Relaxed structures: amorphous Sb32Si13Te55

A learned potential made each cell by melting and quenching, and DFT then relaxed it at 0 K.

A cell of the glass, with its volume free (Sb32Si13Te55), relaxed in r2SCAN+rVV10:
100
Lattice="15.1519 0 0 0 15.1519 0 0 0 15.1519" pbc="T T T"
Sb 0.013 2.186 0.669
Sb 8.602 7.539 0.95
Te 4.151 1.978 0.97
Te 0.741 7.531 1.076
Te 7.367 13.758 1.311
Si 2.429 5.694 1.747
Sb 1.799 11.018 1.767
Te 11.676 14.541 1.771
Te 8.048 2.311 1.893
Sb 13.677 5.141 1.919
Sb 4.629 14.082 1.925
Te 0.803 13.676 1.992
Si 13.205 1.323 2.241
Te 7.45 9.726 2.247
Te 12.413 7.678 2.337
Te 11.271 11.023 2.28
Te 11.593 3.261 2.468
Te 4.32 7.157 2.638
Sb 1.801 1.523 2.882
Te 4.354 11.38 2.962
Te 8.48 5.836 3.223
Sb 5.638 2.682 3.299
Si 9.523 9.917 3.705
Si 12.235 12.928 3.677
Te 1.874 4.282 3.767
Te 0.372 10.092 4.069
Sb 10.457 7.503 4.405
Te 5.03 0.15 4.529
Te 14.349 0.971 4.5
Te 9.371 0.243 4.559
Sb 14.846 13.16 4.596
Sb 5.54 6.098 5.014
Si 10.554 13.253 5.356
Te 6.2 8.815 5.606
Sb 2.879 10.619 5.613
Te 8.833 11.41 5.644
Te 13.662 5.409 5.882
Sb 11.548 2.033 6.396
Te 2.58 13.211 6.391
Sb 7.452 0.03 6.661
Te 6.651 2.678 6.836
Te 9.863 4.291 6.76
Te 1.741 1.459 6.927
Te 3.172 5.902 6.873
Sb 15.111 7.853 6.946
Te 12.879 9.602 6.884
Si 11.761 5.787 7.563
Sb 10.55 8.115 7.632
Si 11.282 13.547 7.614
Te 13.809 13.347 7.671
Sb 0.4 3.943 7.855
Si 5.9 8.361 8.062
Te 2.06 9.777 8.341
Te 10.141 0.499 8.436
Te 7.472 6.396 8.353
Si 3.668 7.8 8.451
Sb 4.139 2.706 8.731
Te 13.215 2.59 8.776
Sb 0.048 0.339 9.174
Te 10.114 11.965 9.24
Te 6.108 10.51 9.356
Te 4.984 0.121 9.572
Te 15.014 6.784 9.59
Sb 12.465 5.548 10.12
Te 9.933 3.547 10.408
Te 2.011 13.546 10.373
Sb 10.855 7.925 10.533
Sb 7.311 1.612 10.619
Te 1.619 2.883 10.675
Te 3.858 7.11 10.877
Te 13.509 10.712 10.911
Te 5.666 3.787 11.134
Sb 8.555 6.119 11.062
Si 11.713 12.52 11.166
Si 5.174 9.233 11.355
Te 12.97 14.698 11.388
Sb 2.944 0.659 11.911
Te 8.07 12.741 12.232
Te 1.473 10.021 12.269
Te 7.357 8.684 12.488
Sb 0.018 12.681 12.472
Si 10.597 3.045 12.814
Si 3.825 10.367 12.921
Te 13.103 2.969 13.194
Sb 7.188 0.894 13.416
Te 4.33 12.777 13.508
Sb 0.726 6.489 13.599
Sb 13.25 9.393 13.577
Sb 10.571 12.428 13.552
Te 9.957 0.816 13.768
Te 10.467 9.609 13.813
Te 0.961 0.123 14.072
Te 9.509 4.893 14.168
Sb 13.131 5.579 14.233
Sb 6.162 6.994 14.455
Te 2.668 4.609 14.601
Sb 6.772 11.75 14.566
Sb 6.975 3.509 14.7
Te 4.255 9.004 15.022
Te 13.824 11.662 15.024

A cell of the glass, with its volume free (Sb32Si13Te55), relaxed in r2SCAN+rVV10:
100
Lattice="15.3009 0 0 0 15.3009 0 0 0 15.3009" pbc="T T T"
Te 4.273 11.034 0.134
Sb 10.306 3.268 0.22
Si 13.994 14.742 0.336
Si 2.308 7.113 0.352
Te 11.518 14.525 0.449
Te 2.975 14.867 0.538
Sb 6.796 12.41 0.69
Sb 4.951 4.041 0.827
Te 4.744 6.859 1.001
Te 0.874 5.154 1.079
Te 7.104 15.266 1.093
Te 14.763 12.489 1.232
Te 1.424 9.146 1.582
Te 10.945 6.658 1.652
Te 15.15 1.222 1.797
Te 9.259 10.494 1.814
Sb 14.15 7.863 2.052
Sb 2.66 3.507 2.523
Sb 1.948 13.087 2.52
Sb 13.354 3.271 2.683
Te 10.802 2.126 2.835
Si 10.571 8.704 3.074
Te 7.419 4.012 3.505
Te 6.31 12.318 3.508
Si 6.533 14.81 3.512
Te 12.761 9.859 3.641
Sb 6.113 6.46 4.144
Te 4.404 0.752 4.229
Te 4.393 9.3 4.249
Sb 0.827 15.221 4.312
Sb 9.936 4.958 4.497
Sb 3.808 4.882 4.776
Te 13.592 13.967 4.804
Te 9.127 7.781 4.899
Sb 2.421 7.406 5.033
Te 8.133 0.283 5.314
Te 0.722 10.713 5.256
Te 13.061 6.21 5.462
Te 13.887 2.157 5.853
Sb 3.451 11.328 5.995
Sb 9.415 11.361 5.962
Sb 15.236 4.607 6.3
Sb 5.891 1.696 6.483
Si 14.936 12.646 6.498
Te 9.048 4.056 6.984
Te 6.152 6.29 7.047
Te 2.56 2.733 7.132
Te 6.902 12.214 7.053
Te 1.612 14.074 7.146
Sb 13.243 8.404 7.321
Sb 11.184 13.222 7.431
Sb 3.477 7.117 7.711
Te 9.961 9.301 7.784
Sb 6.452 9.603 7.901
Sb 11.153 1.219 8.033
Sb 0.244 1.326 8.312
Sb 11.531 4.086 8.332
Te 13.487 11.859 8.43
Sb 3.692 9.933 8.523
Te 5.217 15.083 8.521
Te 0.502 8.311 8.554
Te 14.778 4.211 9.103
Sb 2.377 4.325 9.564
Te 8.863 1.345 9.743
Te 12.225 7.163 9.669
Te 9.611 13.104 9.813
Si 9.648 10.592 9.928
Te 5.54 3.601 10.044
Te 12.875 0.264 10.104
Te 7.906 6.845 10.277
Si 4.484 1.3 10.402
Te 7.326 9.765 10.821
Te 1.7 13.21 10.798
Te 1.978 1.761 10.889
Sb 10.163 3.577 10.862
Sb 14.692 8.228 11.128
Te 11.349 9.846 11.593
Te 4.474 7.033 11.957
Sb 4.264 13.01 11.962
Sb 12.426 2.192 12.128
Te 1.976 9.563 12.245
Te 0.443 5.811 12.281
Si 5.161 4.634 12.379
Te 5.332 0.305 12.52
Te 7.671 12.333 12.549
Si 8.409 6.558 12.729
Te 10.887 6.092 13.088
Si 2.28 7.279 13.249
Sb 10.287 11.782 13.44
Sb 0.539 12.337 13.371
Te 15.005 15.086 13.382
Te 7.358 4.391 13.609
Sb 10.367 0.881 13.753
Te 3.364 3.588 13.806
Te 7.514 8.412 14.209
Si 3.014 12.877 14.259
Te 13.602 8.869 14.746
Si 11.278 7.944 14.793
Si 9.65 9.626 14.772
Te 13.01 3.977 15.222

A cell of the glass, with its volume free (Sb32Si13Te55), relaxed in r2SCAN+rVV10:
100
Lattice="15.21 0 0 0 15.21 0 0 0 15.21" pbc="T T T"
Te 13.831 2.421 0.083
Te 15.194 8.837 0.329
Sb 12.109 11.595 0.397
Sb 1.254 0.189 0.686
Si 3.935 6.456 0.669
Sb 1.286 11.391 0.683
Te 9.325 14.354 0.813
Te 12.132 6.042 0.925
Te 9.804 9.891 0.871
Te 6.247 5.575 1.01
Te 2.868 2.894 1.399
Sb 14.812 5.321 1.465
Te 5.298 11.713 1.911
Te 6.382 0.43 2.18
Te 9.914 3.019 2.222
Sb 10.95 12.956 2.691
Sb 2.666 13.975 2.848
Te 13.065 14.839 2.906
Te 2.959 6.361 2.964
Sb 0.346 7.8 3.01
Si 11.795 6.935 3.23
Te 0.614 11.558 3.398
Sb 4.124 1.419 3.504
Si 8.099 1.739 3.538
Te 9.278 7.045 3.489
Te 12.689 9.256 3.588
Sb 3.589 10.157 3.647
Te 14.299 3.662 3.745
Sb 7.674 11.053 3.669
Si 9.253 4.63 4.12
Te 6.049 8.617 4.205
Sb 11.757 1.64 4.581
Te 6.992 3.7 4.737
Te 1.305 0.187 4.814
Si 12.794 5.393 4.789
Te 9.341 0.186 5.099
Te 6.611 13.182 5.134
Sb 14.302 13.712 5.49
Te 10.845 4.377 6.121
Te 9.385 10.453 6.147
Te 3.451 11.494 6.164
Te 14.385 6.595 6.31
Sb 12.169 8.367 6.507
Te 2.819 8.137 6.562
Si 5.33 8.392 6.649
Sb 3.511 5.337 6.972
Te 12.705 0.325 7.059
Si 7.686 12.005 7.097
Te 5.387 1.181 7.221
Sb 14.046 10.52 7.205
Te 1.212 2.299 7.31
Te 6.114 6.224 7.642
Sb 5.656 10.58 7.99
Te 0.553 13.255 8.202
Si 3.285 1.513 8.583
Te 11.902 11.617 8.67
Te 8.713 13.552 8.749
Sb 14.592 1.431 9.205
Te 12.686 3.563 9.185
Te 11.367 7.122 9.279
Te 0.235 9.201 9.339
Te 2.251 5.406 9.524
Sb 6.823 0.343 9.706
Te 7.8 9.09 9.696
Te 9.298 1.914 9.751
Sb 13.949 6.008 9.865
Te 3.561 14.569 9.898
Sb 3.26 10.817 10.07
Si 3.281 3.209 10.198
Sb 13.795 13.143 10.16
Te 5.731 3.386 10.586
Te 4.141 8.18 10.863
Sb 10.747 9.436 10.988
Si 14.663 10.864 11.111
Sb 8.892 5.313 11.635
Si 6.229 9.489 11.612
Te 1.347 2.386 11.672
Te 5.392 11.883 11.749
Sb 1.647 14.703 12.013
Si 9.561 1.339 12.185
Te 1.604 11.364 12.392
Te 9.154 11.988 12.471
Te 11.599 15.012 12.563
Te 13.874 5.825 12.703
Te 13.126 9.707 12.691
Sb 13.232 3.073 12.757
Sb 6.272 4.994 12.961
Te 7.432 0.4 13.129
Te 9.739 7.606 13.156
Sb 2.014 8.072 13.183
Te 10.28 3.513 13.412
Sb 6.961 8.447 13.901
Sb 4.031 2.186 14.147
Te 2.447 5.422 14.099
Si 10.609 13.234 14.132
Sb 3.509 14.56 14.253
Sb 6.792 2.807 14.833
Sb 7.631 11.154 14.779
Te 14.695 13.287 14.825
Te 4.016 8.93 15.012

A cell of the glass, with its volume free (Sb32Si13Te55), relaxed in r2SCAN+rVV10:
100
Lattice="15.2713 0 0 0 15.2713 0 0 0 15.2713" pbc="T T T"
Te 14.126 9.765 0.251
Sb 5.978 10.178 0.39
Sb 8.56 8.796 0.594
Sb 1.891 11.76 0.561
Si 9.407 14 0.619
Sb 12.28 3.986 0.821
Sb 2.192 7.587 0.99
Te 2.991 1.886 1.054
Te 7.158 13.18 1.197
Te 8.711 5.094 1.367
Te 11.334 12.406 1.385
Si 12.857 7.955 1.477
Sb 5.825 5.107 1.749
Te 0.124 13.694 1.675
Sb 9.634 1.081 1.864
Te 12.409 0.552 1.968
Si 9.862 10.431 2.126
Te 2.762 5.215 2.805
Te 14.516 6.648 2.837
Te 3.974 12.73 3.013
Si 11.473 9.016 3.056
Sb 5.378 10.142 3.305
Sb 2.05 0.725 3.523
Te 6.158 2.655 3.648
Te 2.642 9.116 3.598
Te 0.035 2.757 3.68
Te 6.382 6.986 3.786
Te 8.393 11.379 3.95
Si 13.071 1.707 4.124
Te 9.971 7.404 4.243
Te 8.722 0.185 4.426
Te 11.486 3.585 4.543
Te 12.859 10.385 4.643
Sb 3.613 3.021 4.828
Sb 10.951 13.788 4.771
Sb 3.691 6.757 4.994
Sb 14.553 8.064 5.456
Sb 3.443 12.117 5.722
Sb 7.642 3.976 5.912
Sb 9.538 9.69 6.012
Te 1.087 13.834 5.952
Sb 12.892 0.137 6.161
Te 5.848 13.331 6.435
Te 1.07 5.598 6.582
Te 12.344 6.713 6.679
Te 6.893 9.087 6.841
Te 5.136 4.269 7.136
Sb 11.537 2.441 7.221
Te 9.992 12.911 7.283
Sb 8.756 1.718 7.584
Te 0.11 2.055 7.918
Si 1.472 15.233 8.034
Te 3.57 8.461 8.238
Te 3.838 0.752 8.278
Te 14.583 9.757 8.373
Te 7.442 5.856 8.544
Si 1.811 6.698 8.703
Sb 11.725 9.226 8.669
Sb 12.504 13.026 8.698
Sb 5.066 11.931 8.799
Sb 13.47 5.69 9.075
Sb 7.652 8.788 9.544
Si 15.157 7.63 9.571
Te 7.685 11.708 9.877
Te 11.874 0.149 10.016
Te 0.737 13.9 10.057
Te 9.573 2.896 10.155
Sb 4.391 14.27 10.417
Te 2.323 4.953 10.466
Te 11.534 7.157 10.534
Sb 14.574 1.095 10.583
Te 5.509 3.037 10.58
Si 7.62 4.361 10.581
Sb 4.977 8.108 10.648
Te 7.128 14.999 10.577
Te 11.447 11.3 10.703
Te 4.182 10.595 11.818
Te 0.114 8.117 12.027
Te 13.894 4.128 12.168
Si 0.668 5.681 12.267
Te 2.713 1.592 12.43
Sb 6.868 11.088 12.586
Te 7.83 5.698 12.741
Sb 4.73 3.569 13.198
Sb 6.894 14.017 13.237
Te 0.383 12.213 13.335
Te 9.703 14.16 13.378
Te 13.501 0.343 13.586
Te 9.984 9.624 13.551
Te 10.714 2.765 14.043
Sb 12.193 11.32 14.102
Si 2.345 0.249 14.532
Si 8.484 3.891 14.463
Te 1.61 5.168 14.53
Si 0.22 14.43 14.503
Sb 14.658 2.937 14.638
Te 6.717 2.083 14.669
Te 3.848 13.475 14.671
Te 12.019 6.518 14.854
Te 4.864 7.511 15.122

A cell of the glass, with its volume free (Sb32Si13Te55), relaxed in r2SCAN+rVV10:
100
Lattice="15.2371 0 0 0 15.2371 0 0 0 15.2371" pbc="T T T"
Te 7.263 6.258 0.2
Si 8.581 8.411 0.549
Te 11.259 3.838 0.945
Sb 10.168 12.799 0.861
Te 12.131 14.92 1.007
Sb 2.408 13.955 1.238
Si 8.436 1.196 1.309
Te 7.056 10.341 1.329
Te 0.102 8.447 1.408
Sb 14.554 2.241 1.602
Si 4.952 8.953 1.611
Si 10.672 1.573 1.875
Te 10.556 8.107 2.106
Te 7.937 14.123 2.143
Sb 2.131 1.459 2.19
Si 5.739 6.836 2.157
Te 0.074 4.934 2.262
Te 3.722 5.382 2.288
Te 0.236 12.595 2.496
Te 7.095 2.902 2.596
Sb 9.202 4.951 2.613
Te 4.404 13.346 3.194
Te 3.626 9.636 3.616
Si 11.233 1.813 4.138
Te 12.034 11.215 4.088
Sb 13.109 13.836 4.243
Te 13.805 1.703 4.323
Te 7.026 6.907 4.346
Sb 2.491 7.041 4.26
Sb 13.441 4.955 4.439
Sb 4.538 1.462 4.49
Sb 2.056 12.89 4.886
Te 12.827 7.611 5.067
Te 10.168 3.834 5.162
Sb 6.731 9.718 5.165
Te 1.983 0.483 5.375
Te 10.59 14.987 5.42
Sb 7.167 0.416 5.601
Sb 9.819 11.829 5.815
Te 0.777 9.678 5.952
Te 0.353 4.71 6.301
Te 3.738 3.415 6.437
Sb 4.446 6.259 6.398
Te 9.194 9.192 6.575
Te 6.827 13.026 6.631
Sb 14.454 13.691 6.978
Sb 13.621 10.896 7.196
Te 5.054 9.384 7.416
Te 6.81 2.14 7.788
Sb 12.548 7.281 7.836
Te 2.827 12.892 7.862
Te 12.541 2.902 7.992
Si 13.944 5.09 8.165
Sb 9.969 6.065 8.285
Sb 2.146 10.121 8.336
Sb 12.023 14.667 8.403
Te 10.901 12.02 8.481
Te 2.54 6.523 8.569
Te 6.241 5.228 9.027
Sb 5.433 12.294 9.097
Te 1.144 1.675 9.167
Si 10.606 3.766 9.416
Si 8.682 2.39 9.517
Sb 7.495 8.612 9.677
Te 14.876 10.821 9.784
Sb 0.543 14.137 9.763
Si 4.312 6.203 10.346
Te 14.96 5.172 10.435
Te 9.173 0.115 10.466
Te 5.157 14.888 10.53
Te 9.851 7.398 10.758
Sb 3.385 2.386 10.853
Sb 13.875 2.505 10.901
Te 7.783 11.21 10.879
Te 13.194 14.578 11.037
Te 7.378 3.807 11.214
Sb 13.432 8.618 11.411
Te 3.532 11.209 11.542
Te 5.642 7.88 11.751
Te 11.263 3.688 11.851
Sb 12.04 11.036 12.213
Te 3.338 4.911 12.252
Si 3.96 13.586 12.319
Sb 0.88 8.529 12.474
Te 1.569 14.364 12.827
Sb 10.307 0.705 13.004
Si 2.121 1.618 13.049
Sb 5.845 10.697 13.159
Te 9.552 13.187 13.43
Te 15.131 2.674 13.545
Te 9.688 9.4 13.655
Te 12.607 6.838 13.799
Te 7.918 1.766 14.143
Te 5.377 13.346 14.356
Sb 0.137 6.57 14.531
Te 3.687 8.755 14.675
Sb 1.17 10.293 14.76
Te 13.101 11.057 14.78
Te 3.634 2.074 14.987
Si 11.717 8.882 15.115

A cell of the glass, with its volume free (Sb32Si13Te55), relaxed in r2SCAN+rVV10:
100
Lattice="15.2713 0 0 0 15.2713 0 0 0 15.2713" pbc="T T T"
Sb 12.814 4.442 0.037
Sb 7.235 3.89 0.184
Sb 8.103 12.192 0.187
Sb 13.856 14.067 0.559
Te 2.178 13.166 0.74
Si 8.877 7.925 1.064
Sb 2.093 10.377 1.057
Te 3.302 6.496 1.216
Te 7.664 0.957 1.299
Te 12.326 11.289 1.538
Sb 10.596 1.993 1.857
Te 3.874 2.113 1.921
Te 9.1 5.538 1.856
Sb 0.795 2.691 1.955
Si 5.274 7.843 2.078
Te 13.185 3.238 2.594
Te 4.398 10.116 2.847
Sb 1.029 6.919 2.986
Te 8.935 9.457 3.064
Te 0.227 10.348 3.158
Te 9.025 13.368 3.364
Te 0.722 0.272 3.477
Si 11.317 12.352 3.62
Si 3.172 0.685 3.844
Te 12.581 6.973 3.831
Sb 4.552 4.671 3.934
Sb 6.694 6.659 3.95
Te 4.674 13.905 3.872
Sb 10.283 0.498 4.337
Te 12.692 14.287 4.444
Te 1.111 4.561 4.54
Sb 2.199 8.93 4.793
Sb 10.477 8.154 5.272
Te 5.967 2.601 5.376
Te 11.705 10.789 5.684
Te 9.031 4.657 5.905
Te 1.328 12.652 5.918
Te 4.575 6.825 5.961
Sb 13.979 5.918 6.12
Si 3.769 13.191 6.106
Sb 3.311 1.945 6.165
Te 12.57 3.088 6.407
Sb 8.964 11.416 6.573
Te 5.217 11.123 6.676
Te 15.218 8.603 6.832
Te 15.097 0.613 7.092
Te 9.128 14.085 7.378
Si 10.939 4.611 7.592
Sb 6.85 4.522 7.774
Te 4.14 15.072 7.788
Te 11.907 6.913 7.995
Sb 7.44 8.414 8.096
Sb 8.371 2.048 8.261
Sb 0.971 13.777 8.604
Sb 2.059 8.039 8.708
Te 0.544 4.368 8.779
Sb 13.781 1.997 9.12
Te 9.415 10.242 9.055
Si 4.584 10.937 9.143
Te 13.835 12.332 9.325
Te 2.118 10.784 9.53
Te 8.4 6.256 9.577
Te 10.333 3.423 9.746
Sb 2.751 2.967 10
Sb 9.446 13.655 10.135
Te 4.33 5.27 10.239
Te 5.57 8.87 10.151
Te 5.445 13.048 10.192
Te 7.541 0.838 10.677
Te 11.631 0.174 10.777
Te 0.283 0.398 11.088
Si 0.024 5.34 11.102
Si 13.688 13.977 11.23
Te 0.869 7.707 11.263
Sb 7.008 3.628 11.677
Te 12.853 5.306 11.686
Sb 12.647 8.145 12.098
Te 1.308 3.685 12.545
Te 9.849 7.88 12.502
Si 5.649 12.31 12.609
Te 7.878 11.237 12.766
Te 11.439 11.838 12.843
Sb 3.918 5.474 13.119
Sb 2.164 12.752 13.212
Te 3.956 10.565 13.281
Te 15.263 10.965 13.337
Te 4.874 2.786 13.428
Si 13.644 12.92 13.394
Te 9.151 3.197 13.537
Te 6.717 6.32 13.46
Sb 13.194 2.074 13.636
Te 5.452 14.425 13.924
Sb 8.363 14.821 14.21
Te 0.266 0.955 14.794
Si 10.44 8.758 14.808
Te 12.908 8.169 14.93
Sb 11.445 0.24 15.04
Te 0.176 5.33 14.993
Si 10.453 11.108 15.082
Sb 6.595 8.622 15.256
